Relaxed crystal structures

GeNbSe6 (C2/m), relaxed in r2SCAN+rVV10:
{"group": "C2/m", "cell": {"a": 12.913, "b": 3.592, "c": 16.685, "beta": 106.24}, "sites": [["Ge", "4i", 0.2142, 0, 0.4078], ["Nb", "4i", 0.2293, 0, 0.2505], ["Se", "4i", 0.0839, 0, 0.1021], ["Se", "4i", 0.1296, 0, 0.6646], ["Se", "4i", 0.187, 0, 0.8311], ["Se", "4i", 0.3192, 0, 0.9754], ["Se", "4i", 0.3781, 0, 0.5362], ["Se", "4i", 0.4207, 0, 0.7497]]}

GeNbSe6 (P-1), relaxed in r2SCAN+rVV10:
{"group": "P-1", "cell": {"a": 6.706, "b": 3.614, "c": 16.629, "alpha": 87.19, "beta": 105.4, "gamma": 76.05}, "sites": [["Ge", "2i", 0.4264, 0.8013, 0.4075], ["Nb", "2i", 0.4577, 0.7935, 0.25], ["Se", "2i", 0.1716, 0.9085, 0.102], ["Se", "2i", 0.2612, 0.837, 0.6649], ["Se", "2i", 0.3761, 0.7793, 0.8314], ["Se", "2i", 0.641, 0.7294, 0.9769], ["Se", "2i", 0.7546, 0.6281, 0.5357], ["Se", "2i", 0.8451, 0.5258, 0.7542]]}

SnNbTe6 (C2/m), relaxed in r2SCAN+rVV10:
{"group": "C2/m", "cell": {"a": 14.097, "b": 3.911, "c": 18.507, "beta": 107.37}, "sites": [["Sn", "4i", 0.217, 0, 0.4027], ["Nb", "4i", 0.2296, 0, 0.2507], ["Te", "4i", 0.0779, 0, 0.1073], ["Te", "4i", 0.1281, 0, 0.6612], ["Te", "4i", 0.1887, 0, 0.8285], ["Te", "4i", 0.3304, 0, 0.9814], ["Te", "4i", 0.3893, 0, 0.5396], ["Te", "4i", 0.4229, 0, 0.7523]]}

GeTaTe6 (C2/m), relaxed in r2SCAN+rVV10:
{"group": "C2/m", "cell": {"a": 14.087, "b": 3.856, "c": 18.011, "beta": 107.09}, "sites": [["Ge", "4i", 0.2192, 0, 0.4083], ["Ta", "4i", 0.2259, 0, 0.2592], ["Te", "4i", 0.0749, 0, 0.1112], ["Te", "4i", 0.1325, 0, 0.651], ["Te", "4i", 0.1912, 0, 0.8226], ["Te", "4i", 0.3294, 0, 0.9799], ["Te", "4i", 0.3798, 0, 0.5408], ["Te", "4i", 0.4246, 0, 0.7415]]}

NbSiTe6 (C2/m), relaxed in r2SCAN+rVV10:
{"group": "C2/m", "cell": {"a": 14.01, "b": 3.844, "c": 17.797, "beta": 106.8}, "sites": [["Si", "4i", 0.2203, 0, 0.4089], ["Nb", "4i", 0.2245, 0, 0.2623], ["Te", "4i", 0.0728, 0, 0.1128], ["Te", "4i", 0.1334, 0, 0.6459], ["Te", "4i", 0.1911, 0, 0.8203], ["Te", "4i", 0.33, 0, 0.9789], ["Te", "4i", 0.374, 0, 0.5396], ["Te", "4i", 0.4289, 0, 0.74]]}

PbNbTe6 (C2/m), relaxed in r2SCAN+rVV10:
{"group": "C2/m", "cell": {"a": 14.126, "b": 3.913, "c": 18.93, "beta": 107.49}, "sites": [["Pb", "4i", 0.2185, 0, 0.403], ["Nb", "4i", 0.2332, 0, 0.2447], ["Te", "4i", 0.0819, 0, 0.1055], ["Te", "4i", 0.1249, 0, 0.6704], ["Te", "4i", 0.1849, 0, 0.8323], ["Te", "4i", 0.3305, 0, 0.9822], ["Te", "4i", 0.3986, 0, 0.5417], ["Te", "4i", 0.417, 0, 0.7557]]}

GeNbTe6 (P-1), relaxed in r2SCAN+rVV10:
{"group": "P-1", "cell": {"a": 7.303, "b": 3.886, "c": 17.911, "alpha": 88.52, "beta": 105.89, "gamma": 75.25}, "sites": [["Ge", "2i", 0.4371, 0.7878, 0.4081], ["Nb", "2i", 0.4551, 0.7888, 0.2591], ["Te", "2i", 0.1554, 0.9154, 0.1117], ["Te", "2i", 0.2606, 0.8531, 0.6516], ["Te", "2i", 0.3776, 0.7871, 0.8229], ["Te", "2i", 0.6591, 0.6934, 0.9804], ["Te", "2i", 0.7572, 0.6227, 0.5391], ["Te", "2i", 0.8485, 0.5428, 0.7444]]}
